Relaxed structures from a DFT study of these cases:
- Pt in place of one Si atom in the top plane of the Si-terminated NiSi2(111) surface
- Pt in place of one Si atom 1.4 Å below the Si-terminated NiSi2(111) surface
- Pt in place of one Si atom 3.0 Å below the Si-terminated NiSi2(111) surface
- Pt in place of one Si atom 4.6 Å below the Si-terminated NiSi2(111) surface

They can include metastable forms, forms that only their symmetry keeps from distorting, and reference structures, such as a clean host or a free molecule. Many lattices were held, and may come from another functional. Learned potentials proposed many of the starting structures, and made any amorphous part.

A slab (16 Ni, 1 Pt and 31 Si atoms), relaxed in rev-vdW-DF2 with the first 16 atoms held:
48
Lattice="7.6835 0 0 -3.8417 6.6541 0 0 0 24.5" pbc="T T F"
Si 0 2.218 5.5
Si 3.842 2.218 5.5
Si -1.921 5.545 5.5
Si 1.921 5.545 5.5
Ni 1.921 1.109 6.284
Ni 5.763 1.109 6.284
Ni 0 4.436 6.284
Ni 3.842 4.436 6.284
Si 0 0 7.068
Si 3.842 0 7.068
Si -1.921 3.327 7.068
Si 1.921 3.327 7.068
Si 1.921 1.109 8.637
Si 5.763 1.109 8.637
Si 0 4.436 8.637
Si 3.842 4.436 8.637
Ni 0 0 9.423
Ni -1.91 3.333 9.416
Ni 1.91 3.333 9.416
Ni 0 6.641 9.416
Si 3.842 2.218 10.184
Si 0 2.215 10.256
Si -1.923 5.546 10.256
Si 1.923 5.546 10.256
Si 0 0 11.806
Si -1.905 3.337 11.791
Si 1.905 3.336 11.791
Si 0 6.635 11.791
Ni 3.842 2.218 12.463
Ni 0 2.207 12.604
Ni -1.931 5.551 12.604
Ni 1.93 5.551 12.604
Si 1.941 1.121 13.365
Si 5.742 1.121 13.365
Si 0 4.436 13.416
Si 3.842 4.413 13.365
Si 3.841 2.219 14.803
Si 0 2.178 15.065
Si -1.957 5.566 15.065
Si 1.956 5.566 15.065
Ni 2.082 1.204 15.639
Ni 5.601 1.203 15.638
Ni 3.841 4.25 15.639
Ni -0.001 4.437 15.685
Pt 0 0.001 16.227
Si -1.89 3.346 16.459
Si 1.889 3.346 16.46
Si 0 6.619 16.46

A slab (16 Ni, 1 Pt and 31 Si atoms), relaxed in rev-vdW-DF2 with the first 16 atoms held:
48
Lattice="7.6835 0 0 -3.8417 6.6541 0 0 0 24.5" pbc="T T F"
Si 0 2.218 5.5
Si 3.842 2.218 5.5
Si -1.921 5.545 5.5
Si 1.921 5.545 5.5
Ni 1.921 1.109 6.284
Ni 5.763 1.109 6.284
Ni 0 4.436 6.284
Ni 3.842 4.436 6.284
Si 0 0 7.068
Si 3.842 0 7.068
Si -1.921 3.327 7.068
Si 1.921 3.327 7.068
Si 1.921 1.109 8.637
Si 5.763 1.109 8.637
Si 0 4.436 8.637
Si 3.842 4.436 8.637
Ni 0.025 0.015 9.41
Ni 3.817 0.015 9.41
Ni -1.921 3.327 9.416
Ni 1.921 3.298 9.41
Si 1.921 5.545 10.113
Si -0.014 2.226 10.289
Si 3.856 2.226 10.289
Si -1.921 5.529 10.289
Si 0.017 0.01 11.798
Si 3.824 0.011 11.798
Si -1.921 3.328 11.843
Si 1.921 3.308 11.798
Ni 1.921 5.546 12.295
Ni -0.014 2.227 12.64
Ni 3.855 2.227 12.64
Ni -1.921 5.53 12.64
Si 1.921 1.109 13.378
Si 5.762 1.018 13.519
Si 0.079 4.483 13.519
Si 3.762 4.483 13.519
Pt 1.921 5.546 14.823
Si -0.023 2.232 15.033
Si 3.865 2.233 15.033
Si -1.921 5.519 15.033
Ni 1.921 1.11 15.642
Ni 5.763 1.239 15.921
Ni -0.112 4.372 15.921
Ni 3.953 4.373 15.921
Si 1.921 3.369 16.376
Si 0.036 6.634 16.375
Si 3.806 6.635 16.376
Si -1.921 3.328 16.705

A slab (16 Ni, 1 Pt and 31 Si atoms), relaxed in rev-vdW-DF2 with the first 16 atoms held:
48
Lattice="7.6835 0 0 -3.8417 6.6541 0 0 0 24.5" pbc="T T F"
Si 0 2.218 5.5
Si 3.842 2.218 5.5
Si -1.921 5.545 5.5
Si 1.921 5.545 5.5
Ni 1.921 1.109 6.284
Ni 5.763 1.109 6.284
Ni 0 4.436 6.284
Ni 3.842 4.436 6.284
Si 0 0 7.068
Si 3.842 0 7.068
Si -1.921 3.327 7.068
Si 1.921 3.327 7.068
Si 1.921 1.109 8.637
Si 5.763 1.109 8.637
Si 0 4.436 8.637
Si 3.842 4.436 8.637
Ni 0 0 9.354
Ni 3.842 -0.001 9.425
Ni -1.92 3.327 9.425
Ni 1.92 3.327 9.425
Si 0 2.213 10.207
Si -1.926 5.548 10.207
Si 1.926 5.548 10.207
Si 3.842 2.218 10.288
Si 0 0.001 11.683
Si -1.857 3.365 11.872
Si 1.857 3.365 11.872
Si 0 6.58 11.872
Ni 0 2.075 12.483
Ni -2.046 5.618 12.483
Ni 2.046 5.618 12.483
Ni 3.842 2.219 12.603
Si 1.908 1.102 13.354
Si 5.776 1.102 13.354
Si 3.842 4.451 13.354
Pt 0 4.437 13.487
Si 0.001 2.317 14.895
Si -1.836 5.497 14.895
Si 1.837 5.497 14.895
Si 3.842 2.219 14.962
Ni 1.927 1.113 15.66
Ni 5.758 1.113 15.659
Ni 3.842 4.431 15.66
Ni 0.001 4.437 16.119
Si 0.001 0.001 16.291
Si 3.842 0.045 16.452
Si 1.96 3.306 16.452
Si 5.725 3.306 16.452

A slab (16 Ni, 1 Pt and 31 Si atoms), relaxed in rev-vdW-DF2 with the first 16 atoms held:
48
Lattice="7.6835 0 0 -3.8417 6.6541 0 0 0 24.5" pbc="T T F"
Si 0 2.218 5.5
Si 3.842 2.218 5.5
Si -1.921 5.545 5.5
Si 1.921 5.545 5.5
Ni 1.921 1.109 6.284
Ni 5.763 1.109 6.284
Ni 0 4.436 6.284
Ni 3.842 4.436 6.284
Si 0 0 7.068
Si 3.842 0 7.068
Si -1.921 3.327 7.068
Si 1.921 3.327 7.068
Si 1.921 1.109 8.637
Si 5.763 1.109 8.637
Si 0 4.436 8.637
Si 3.842 4.436 8.637
Ni 0 0 9.249
Ni -1.915 3.331 9.441
Ni 1.915 3.331 9.441
Ni 0 6.647 9.441
Si 3.842 2.218 10.229
Si 0 2.141 10.356
Si -1.987 5.584 10.356
Si 1.987 5.583 10.356
Pt 0.001 0 11.777
Si -1.907 3.335 11.806
Si 1.907 3.335 11.806
Si 0 6.638 11.807
Ni 3.842 2.218 12.552
Ni 0 2.4 12.728
Ni -1.763 5.453 12.728
Ni 1.764 5.454 12.727
Si 1.853 1.069 13.301
Si 5.831 1.069 13.301
Si 3.842 4.514 13.301
Si 0.001 4.436 13.615
Si 3.843 2.217 14.905
Si 0.001 2.252 15.043
Si -1.89 5.527 15.043
Si 1.892 5.527 15.043
Ni 1.928 1.112 15.665
Ni 5.757 1.112 15.666
Ni 3.843 4.428 15.666
Ni 0.001 4.435 15.933
Si -3.841 6.653 16.396
Si 3.842 0.045 16.471
Si 1.962 3.303 16.471
Si 5.724 3.303 16.471
